Relaxed structures from a DFT study of SiClN(C(CH3)(NCH3))(CH3) adsorbed on Si-terminated IrSi(011) (axes b < a < c)

They can include metastable forms and reference structures, such as a clean host or a free molecule. Learned potentials proposed many of the starting structures, and made any amorphous part.

A slab (C4ClH9Ir48N2Si49), relaxed in rev-vdW-DF2 with the first 48 atoms held:
113
Lattice="13.176 0 0 -5.5698 11.9409 0 0 0 25" pbc="T T F"
Si 6.923 2.416 6
Si -0.296 2.818 6
Si 2.237 5.401 6
Si 8.194 5.803 6
Si -2.449 8.386 6
Si 3.507 8.788 6
Si 6.04 11.371 6
Si -1.179 11.774 6
Ir 0.398 0.6 6.788
Ir 4.62 2.107 6.788
Ir 8.888 3.585 6.788
Ir -0.066 5.092 6.788
Ir 4.201 6.571 6.788
Ir 8.423 8.078 6.788
Ir -0.485 9.556 6.788
Ir 3.737 11.063 6.788
Ir 6.696 0.194 7.05
Ir 10.963 1.672 7.05
Ir 2.009 3.179 7.05
Ir 6.277 4.657 7.05
Ir -2.677 6.164 7.05
Ir 1.59 7.643 7.05
Ir 5.812 9.15 7.05
Ir -3.096 10.628 7.05
Si 2.703 0.961 7.837
Si 8.66 1.364 7.837
Si 11.193 3.947 7.837
Si 3.973 4.349 7.837
Si 6.506 6.932 7.837
Si -0.713 7.334 7.837
Si 1.82 9.917 7.837
Si 7.777 10.319 7.837
Si 12.434 0.724 8.916
Si 5.215 1.126 8.916
Si 7.747 3.709 8.916
Si 0.528 4.111 8.916
Si 3.061 6.694 8.916
Si 9.018 7.096 8.916
Si -1.625 9.68 8.916
Si 4.331 10.082 8.916
Ir 10.131 0.415 9.704
Ir 1.222 1.894 9.704
Ir 5.444 3.401 9.704
Ir 9.712 4.879 9.704
Ir 0.758 6.386 9.704
Ir 5.025 7.864 9.704
Ir -3.929 9.371 9.704
Ir 0.339 10.849 9.704
Ir 3.314 0.002 9.92
Ir 7.518 1.503 9.918
Ir -1.376 2.972 9.911
Ir 7.119 5.964 9.905
Ir -1.854 7.468 9.9
Ir 6.642 10.461 9.912
Ir 2.856 4.511 9.955
Ir 2.417 8.942 9.976
Si 9.509 2.648 10.745
Si -1.164 5.254 10.723
Si 4.836 5.648 10.707
Si 7.318 8.246 10.737
Si 0.119 8.623 10.708
Si 2.617 11.248 10.745
Si -4.552 11.61 10.738
Si 3.495 2.279 10.764
Si 0.121 2.139 11.883
Si 6.129 2.483 11.882
Si 8.575 5.111 11.878
Si 1.427 5.486 11.881
Si 3.898 8.095 11.874
Si -3.235 8.467 11.868
Si -0.761 11.105 11.877
Si 5.248 11.452 11.882
Ir 6.251 4.841 12.541
Ir -2.539 6.24 12.521
Ir 6.84 0.29 12.634
Ir 10.979 1.85 12.6
Ir 2.145 3.272 12.641
Ir 5.958 9.23 12.579
Ir -3.067 10.797 12.582
Ir 4.188 1.337 12.822
Ir 8.363 2.881 12.795
Ir -0.495 4.338 12.776
Ir 8.004 7.312 12.798
Ir 1.618 7.755 12.803
Ir -0.989 8.824 12.758
Ir 3.298 10.289 12.775
Ir 7.489 11.826 12.795
Ir 3.687 5.833 12.997
Si 9.104 0.63 13.412
Si 1.851 1.047 13.427
Si 4.418 3.595 13.45
Si 10.345 4.046 13.41
Si 5.7 7.029 13.406
Si 8.219 9.598 13.405
Si 0.948 10.025 13.435
Si -0.382 6.61 13.606
Si 2.452 6.788 14.719
H -2.121 7.969 15.338
N -0.559 6.586 15.454
N 1.528 5.668 15.835
H -2.619 6.411 16.021
C -1.803 7.151 16
H 3.366 4.714 16.14
C 0.262 5.881 16.23
Cl 3.368 7.959 16.214
H 1.958 3.69 16.473
C 2.359 4.71 16.577
H -1.633 7.564 17.004
H -0.022 4.197 17.504
C -0.213 5.281 17.519
H 2.442 4.979 17.64
H -1.284 5.436 17.67
H 0.338 5.696 18.377

A slab (C4ClH9Ir48N2Si49), relaxed in rev-vdW-DF2 with the first 48 atoms held:
113
Lattice="13.176 0 0 -5.5698 11.9409 0 0 0 25" pbc="T T F"
Si 6.923 2.416 6
Si -0.296 2.818 6
Si 2.237 5.401 6
Si 8.194 5.803 6
Si -2.449 8.386 6
Si 3.507 8.788 6
Si 6.04 11.371 6
Si -1.179 11.774 6
Ir 0.398 0.6 6.788
Ir 4.62 2.107 6.788
Ir 8.888 3.585 6.788
Ir -0.066 5.092 6.788
Ir 4.201 6.571 6.788
Ir 8.423 8.078 6.788
Ir -0.485 9.556 6.788
Ir 3.737 11.063 6.788
Ir 6.696 0.194 7.05
Ir 10.963 1.672 7.05
Ir 2.009 3.179 7.05
Ir 6.277 4.657 7.05
Ir -2.677 6.164 7.05
Ir 1.59 7.643 7.05
Ir 5.812 9.15 7.05
Ir -3.096 10.628 7.05
Si 2.703 0.961 7.837
Si 8.66 1.364 7.837
Si 11.193 3.947 7.837
Si 3.973 4.349 7.837
Si 6.506 6.932 7.837
Si -0.713 7.334 7.837
Si 1.82 9.917 7.837
Si 7.777 10.319 7.837
Si 12.434 0.724 8.916
Si 5.215 1.126 8.916
Si 7.747 3.709 8.916
Si 0.528 4.111 8.916
Si 3.061 6.694 8.916
Si 9.018 7.096 8.916
Si -1.625 9.68 8.916
Si 4.331 10.082 8.916
Ir 10.131 0.415 9.704
Ir 1.222 1.894 9.704
Ir 5.444 3.401 9.704
Ir 9.712 4.879 9.704
Ir 0.758 6.386 9.704
Ir 5.025 7.864 9.704
Ir -3.929 9.371 9.704
Ir 0.339 10.849 9.704
Ir 7.519 1.516 9.902
Ir -1.374 2.976 9.903
Ir 2.834 4.49 9.915
Ir 7.108 5.951 9.904
Ir -1.844 7.476 9.919
Ir -2.259 11.924 9.915
Ir 2.444 8.987 9.98
Ir 6.638 10.442 9.973
Si 3.504 2.273 10.729
Si 9.517 2.65 10.714
Si -1.179 5.258 10.735
Si 4.818 5.628 10.725
Si 7.338 8.219 10.713
Si 2.627 11.27 10.689
Si -4.539 11.605 10.73
Si 0.141 8.605 10.766
Si 0.079 2.11 11.877
Si 6.104 2.44 11.869
Si 8.58 5.112 11.88
Si 1.42 5.469 11.885
Si 3.896 8.062 11.861
Si -3.244 8.446 11.875
Si -0.794 11.049 11.881
Si 5.204 11.422 11.877
Ir 6.85 0.213 12.515
Ir 10.939 1.806 12.548
Ir 2.137 3.241 12.575
Ir 6.277 4.782 12.561
Ir -2.557 6.228 12.587
Ir 1.585 7.776 12.64
Ir -3.091 10.783 12.598
Ir 8.334 2.829 12.727
Ir 4.174 1.303 12.775
Ir -0.522 4.296 12.781
Ir 3.675 5.822 12.781
Ir 7.964 7.312 12.797
Ir -1.021 8.82 12.817
Ir 5.894 9.229 12.819
Ir 7.46 11.797 12.759
Ir 3.26 10.223 12.879
Si 1.823 1.031 13.404
Si 4.393 3.579 13.405
Si 10.316 3.985 13.395
Si -0.299 6.568 13.424
Si 5.659 6.931 13.406
Si 8.24 9.576 13.417
Si 0.935 9.987 13.47
Si 9.03 0.639 13.554
Si 4.67 9.868 14.677
N 9.083 0.755 15.405
H 7.149 1.539 15.392
N 5.283 11.225 15.737
C 8.063 1.636 15.997
H 8.368 2.694 15.978
H 6.958 9.999 16.034
C 10.115 0.336 16.136
Cl 4.191 8.513 16.222
H 7.262 11.72 16.329
C 6.526 10.913 16.459
H 7.831 1.326 17.025
H 11.564 1.365 17.307
C 10.51 1.058 17.39
H 6.342 10.734 17.529
H 9.908 1.955 17.551
H 10.43 0.404 18.272

A slab (C4ClH9Ir48N2Si49), relaxed in rev-vdW-DF2 with the first 48 atoms held:
113
Lattice="13.176 0 0 -5.5698 11.9409 0 0 0 25" pbc="T T F"
Si 6.923 2.416 6
Si -0.296 2.818 6
Si 2.237 5.401 6
Si 8.194 5.803 6
Si -2.449 8.386 6
Si 3.507 8.788 6
Si 6.04 11.371 6
Si -1.179 11.774 6
Ir 0.398 0.6 6.788
Ir 4.62 2.107 6.788
Ir 8.888 3.585 6.788
Ir -0.066 5.092 6.788
Ir 4.201 6.571 6.788
Ir 8.423 8.078 6.788
Ir -0.485 9.556 6.788
Ir 3.737 11.063 6.788
Ir 6.696 0.194 7.05
Ir 10.963 1.672 7.05
Ir 2.009 3.179 7.05
Ir 6.277 4.657 7.05
Ir -2.677 6.164 7.05
Ir 1.59 7.643 7.05
Ir 5.812 9.15 7.05
Ir -3.096 10.628 7.05
Si 2.703 0.961 7.837
Si 8.66 1.364 7.837
Si 11.193 3.947 7.837
Si 3.973 4.349 7.837
Si 6.506 6.932 7.837
Si -0.713 7.334 7.837
Si 1.82 9.917 7.837
Si 7.777 10.319 7.837
Si 12.434 0.724 8.916
Si 5.215 1.126 8.916
Si 7.747 3.709 8.916
Si 0.528 4.111 8.916
Si 3.061 6.694 8.916
Si 9.018 7.096 8.916
Si -1.625 9.68 8.916
Si 4.331 10.082 8.916
Ir 10.131 0.415 9.704
Ir 1.222 1.894 9.704
Ir 5.444 3.401 9.704
Ir 9.712 4.879 9.704
Ir 0.758 6.386 9.704
Ir 5.025 7.864 9.704
Ir -3.929 9.371 9.704
Ir 0.339 10.849 9.704
Ir 7.526 1.5 9.915
Ir -1.375 2.981 9.914
Ir 2.834 4.488 9.917
Ir 7.11 5.955 9.902
Ir -1.842 7.484 9.922
Ir 2.423 8.96 9.934
Ir 6.645 10.46 9.94
Ir -2.25 11.933 9.908
Si 3.506 2.276 10.746
Si 9.503 2.657 10.743
Si -1.177 5.267 10.745
Si 4.813 5.634 10.723
Si 7.354 8.229 10.699
Si -4.521 11.601 10.715
Si 0.137 8.617 10.768
Si 2.633 11.22 10.765
Si 0.123 2.168 11.879
Si 6.14 2.46 11.875
Si 8.608 5.134 11.876
Si 1.442 5.495 11.885
Si 3.854 8.129 11.856
Si -3.258 8.499 11.92
Si -0.767 11.082 11.891
Si 5.22 11.479 11.85
Ir 6.894 0.251 12.58
Ir 10.989 1.873 12.587
Ir 2.164 3.272 12.618
Ir 6.293 4.803 12.554
Ir -2.538 6.283 12.606
Ir 1.613 7.832 12.639
Ir 5.914 9.237 12.588
Ir -3.094 10.811 12.592
Ir 7.458 11.827 12.708
Ir 4.202 1.325 12.789
Ir 8.373 2.893 12.81
Ir -0.495 4.346 12.81
Ir 3.69 5.863 12.783
Ir 7.981 7.327 12.776
Ir -1.002 8.856 12.832
Ir 3.356 10.345 13.149
Si 5.687 6.964 13.348
Si 9.11 0.718 13.438
Si 1.835 1.039 13.409
Si 4.423 3.607 13.403
Si 10.35 4.065 13.42
Si -0.279 6.62 13.44
Si 0.98 10.003 13.484
Si 8.153 9.623 13.552
Si 5.032 9.69 14.666
H -3.512 8.339 15.437
N 8.113 9.737 15.404
N 6.034 10.791 15.744
C -3.832 9.211 16.025
H -3.011 9.946 16.005
Cl 4.755 8.127 16.093
C 7.313 10.55 16.105
H 4.226 11.766 16.151
H 11.221 0.875 16.283
C 5.269 11.804 16.489
H -4.026 8.879 17.054
H 0.038 0.387 17.237
C 7.842 11.249 17.325
H -4.256 11.111 17.435
H 5.281 11.61 17.572
H 7.34 10.899 18.239

A slab (C4ClH9Ir48N2Si49), relaxed in rev-vdW-DF2 with the first 48 atoms held:
113
Lattice="13.176 0 0 -5.5698 11.9409 0 0 0 25" pbc="T T F"
Si 6.923 2.416 6
Si -0.296 2.818 6
Si 2.237 5.401 6
Si 8.194 5.803 6
Si -2.449 8.386 6
Si 3.507 8.788 6
Si 6.04 11.371 6
Si -1.179 11.774 6
Ir 0.398 0.6 6.788
Ir 4.62 2.107 6.788
Ir 8.888 3.585 6.788
Ir -0.066 5.092 6.788
Ir 4.201 6.571 6.788
Ir 8.423 8.078 6.788
Ir -0.485 9.556 6.788
Ir 3.737 11.063 6.788
Ir 6.696 0.194 7.05
Ir 10.963 1.672 7.05
Ir 2.009 3.179 7.05
Ir 6.277 4.657 7.05
Ir -2.677 6.164 7.05
Ir 1.59 7.643 7.05
Ir 5.812 9.15 7.05
Ir -3.096 10.628 7.05
Si 2.703 0.961 7.837
Si 8.66 1.364 7.837
Si 11.193 3.947 7.837
Si 3.973 4.349 7.837
Si 6.506 6.932 7.837
Si -0.713 7.334 7.837
Si 1.82 9.917 7.837
Si 7.777 10.319 7.837
Si 12.434 0.724 8.916
Si 5.215 1.126 8.916
Si 7.747 3.709 8.916
Si 0.528 4.111 8.916
Si 3.061 6.694 8.916
Si 9.018 7.096 8.916
Si -1.625 9.68 8.916
Si 4.331 10.082 8.916
Ir 10.131 0.415 9.704
Ir 1.222 1.894 9.704
Ir 5.444 3.401 9.704
Ir 9.712 4.879 9.704
Ir 0.758 6.386 9.704
Ir 5.025 7.864 9.704
Ir -3.929 9.371 9.704
Ir 0.339 10.849 9.704
Ir -1.378 2.97 9.893
Ir 2.842 4.494 9.918
Ir 7.113 5.96 9.902
Ir -1.844 7.478 9.92
Ir 2.425 8.944 9.912
Ir 6.643 10.462 9.916
Ir -2.254 11.937 9.92
Ir 7.531 1.502 9.963
Si 3.501 2.279 10.731
Si -1.172 5.249 10.735
Si 4.823 5.646 10.745
Si 7.314 8.241 10.735
Si 0.139 8.623 10.742
Si 2.647 11.219 10.727
Si -4.546 11.607 10.73
Si 9.501 2.661 10.756
Si 6.149 2.515 11.827
Si 0.111 2.138 11.865
Si 8.593 5.071 11.907
Si 1.451 5.476 11.889
Si 3.909 8.116 11.885
Si -3.24 8.459 11.88
Si -0.766 11.094 11.878
Si 5.235 11.455 11.875
Ir 10.968 1.876 12.525
Ir 2.155 3.261 12.601
Ir 6.304 4.847 12.578
Ir -2.548 6.222 12.573
Ir 1.608 7.815 12.602
Ir 5.952 9.246 12.589
Ir -3.08 10.805 12.591
Ir 6.777 0.292 12.752
Ir 4.193 1.359 12.789
Ir -0.499 4.319 12.8
Ir 3.688 5.864 12.812
Ir 7.997 7.308 12.787
Ir -1.006 8.836 12.794
Ir 3.293 10.326 12.786
Ir 7.478 11.831 12.778
Ir 8.343 2.802 13.025
Si 1.852 1.051 13.413
Si 4.405 3.644 13.395
Si -0.287 6.598 13.398
Si 5.664 7.031 13.417
Si 8.215 9.588 13.395
Si 0.971 9.977 13.445
Si 10.352 4.013 13.472
Si 9.252 0.613 13.623
Si 6.907 1.732 14.594
H 11.59 0.251 14.98
N 9.553 0.397 15.447
C 10.933 0.083 15.846
Cl 5.475 2.958 15.751
N 7.333 0.717 16.063
H 5.306 0.187 16.22
H 5.464 10.973 16.156
C 8.582 0.31 16.354
H 11.271 0.752 16.652
C 6.209 0.168 16.844
H 0.831 11.061 17.11
H 3.43 10.572 17.627
C 3.307 11.666 17.704
H 6.009 0.757 17.752
H 9.82 0.126 18.095
H 2.514 11.881 18.425
